Relaxed surfaces of Ac2AlGaO6 (Fm-3m)

Miller indices refer to the conventional cell with roughly a = 7.8 Å. A slab's termination, or an adsorbate's site, needn't be the most stable one. Unless it was free, the lattice is the bulk crystal's, which may come from another functional.

A (210) slab (12 Ac, 6 Al, 6 Ga and 36 O atoms), relaxed in r2SCAN:
60
Lattice="7.8034 0 0 -3.9017 8.7245 0 0 0 26.2999" pbc="T T F"
O 4.893 3.929 7.696
Ac -2.11 6.108 8.022
O -0.188 1.839 8.178
O 4.075 7.733 8.763
Ga 0.188 3.413 8.928
O 2.055 3.374 8.934
O -0.229 7.97 8.858
Al 3.779 3.646 8.961
Ac 5.893 0.542 9.294
O -0.343 5.123 9.361
Ac 1.856 0.804 9.634
O 4.011 5.117 9.928
O 4.217 2.372 10.165
O 1.856 6.947 10.503
Al -0.025 7.033 10.479
Ga 3.841 6.958 10.528
O -1.918 6.933 10.643
O -0.04 2.818 10.751
O 7.714 0.11 11.244
Ac -1.912 4.373 11.496
Ac 1.911 4.455 11.49
O 0.018 8.642 11.51
O 1.949 1.739 12.129
Ga 3.94 1.731 12.149
Al -0.015 1.717 12.246
O 0.042 5.995 12.158
O 5.887 1.766 12.388
O 3.8 6.243 12.421
O 3.837 3.566 12.934
Ac 1.926 7.886 13.137
Ac -1.926 7.818 13.163
O 0.065 3.414 13.366
O 0.102 0.737 13.879
O -1.985 5.213 13.912
O 3.86 0.985 14.142
Al 3.916 5.263 14.054
Ga -0.038 5.248 14.151
O 1.952 5.241 14.17
Ac 1.99 2.524 14.81
Ac 5.814 2.606 14.804
O -0.018 7.062 14.79
O 3.992 6.869 15.056
O 3.942 4.161 15.549
O 5.82 0.047 15.657
Ga 0.061 0.022 15.772
O 2.046 0.032 15.796
Al 0.025 8.671 15.821
O -0.316 4.608 16.135
O -0.109 1.863 16.372
Ac 2.046 6.176 16.666
O 4.244 1.857 16.939
Ac -1.992 6.437 17.006
Al 0.123 3.334 17.339
O 1.846 3.605 17.366
Ga 3.714 3.567 17.372
O 0.229 7.734 17.442
O 3.728 7.971 17.537
O 4.089 5.141 18.122
Ac 6.012 0.871 18.278
O -0.991 3.05 18.604

A (110) slab (8 Ac, 4 Al, 4 Ga and 24 O atoms), relaxed in r2SCAN:
40
Lattice="5.5178 0 0 0 7.8034 0 0 0 26.884" pbc="T T F"
O 1.108 0 8.203
O 4.407 3.902 8.288
Ac 0.013 1.955 9.204
Ac 0.013 5.848 9.204
O 2.772 2.002 9.329
O 2.772 5.801 9.329
Ga 2.566 0 9.362
Al 2.997 3.902 9.416
O 4.276 0 10.404
O 1.296 3.902 10.36
O 3.983 3.902 10.94
O 1.489 0 10.95
Al 5.512 0 12.045
O 0.002 1.916 12.028
Ga 0.024 3.902 12.048
O 0.002 5.888 12.028
Ac 2.762 1.943 12.065
Ac 2.762 5.86 12.065
O 4.025 0 13.214
O 1.543 3.902 13.277
O 1.216 0 13.607
O 4.252 3.902 13.67
Ga 2.735 0 14.836
Ac 5.515 1.958 14.819
Al 2.765 3.902 14.839
Ac 5.515 5.845 14.819
O 2.757 1.986 14.856
O 2.757 5.817 14.856
O 4.294 0 15.944
O 1.27 3.902 15.934
O 1.463 0 16.524
O 4.001 3.902 16.48
Al 5.28 0 17.468
Ga 0.193 3.902 17.522
O 5.505 1.899 17.555
O 5.505 5.904 17.555
Ac 2.746 1.947 17.68
Ac 2.746 5.857 17.68
O 3.87 0 18.596
O 1.651 3.902 18.681

A (211) slab (14 Ac, 7 Al, 7 Ga and 42 O atoms), relaxed in r2SCAN:
70
Lattice="5.5178 0 0 0 13.5159 0 0 0 26.978" pbc="T T F"
O 2.819 1.077 7.621
O 2.847 7.877 7.711
Ac 2.768 5.768 8.663
Ac 2.886 12.503 8.683
O 0.007 12.657 8.834
Ga 2.846 2.335 8.85
O 0.183 5.855 8.879
Al 2.832 9.059 8.931
O 1.507 10.12 9.405
O 4.189 10.067 9.432
O 1.448 3.367 9.503
O 4.209 3.426 9.467
Al 0.079 4.546 10.186
Ga 0.083 11.276 10.152
Ac 0.093 1.125 10.341
O 2.873 1.065 10.335
Ac 0.065 7.863 10.342
O 2.799 7.883 10.322
O 1.468 5.575 11.133
O 4.226 5.622 11.082
O 1.503 12.398 11.114
O 4.162 12.362 11.139
O 0.059 3.402 11.848
Ac 2.842 3.43 11.909
Ga 2.834 6.734 11.92
O 0.092 10.107 11.879
Ac 2.836 10.196 11.924
Al 2.847 13.498 11.895
O 1.484 1.109 12.66
O 4.211 1.095 12.664
O 1.423 7.885 12.721
O 4.244 7.896 12.714
Ga 0.079 2.253 13.489
Ac 0.082 5.63 13.506
O 2.843 5.601 13.521
Al 0.082 9.011 13.489
Ac 0.082 12.391 13.472
O 2.843 12.421 13.457
O 1.484 3.396 14.318
O 4.211 3.41 14.314
O 1.423 10.136 14.257
O 4.244 10.125 14.264
O 0.059 1.104 15.13
Ac 2.842 1.075 15.069
Al 2.847 4.523 15.083
Ac 2.836 7.825 15.054
O 0.092 7.914 15.098
Ga 2.834 11.287 15.058
O 4.162 5.659 15.839
O 1.468 12.446 15.845
O 1.503 5.623 15.864
O 4.226 12.399 15.896
Ac 0.093 3.38 16.636
O 2.873 3.44 16.643
Ac 0.065 10.158 16.636
O 2.799 10.139 16.656
Ga 0.083 6.746 16.826
Al 0.079 13.475 16.792
O 1.448 1.138 17.475
O 4.209 1.079 17.511
O 4.189 7.954 17.546
O 1.507 7.901 17.573
Al 2.832 8.963 18.047
Ga 2.846 2.17 18.128
O 0.007 5.364 18.144
O 0.183 12.166 18.099
Ac 2.886 5.518 18.295
Ac 2.768 12.253 18.315
O 2.847 10.144 19.267
O 2.819 3.428 19.357
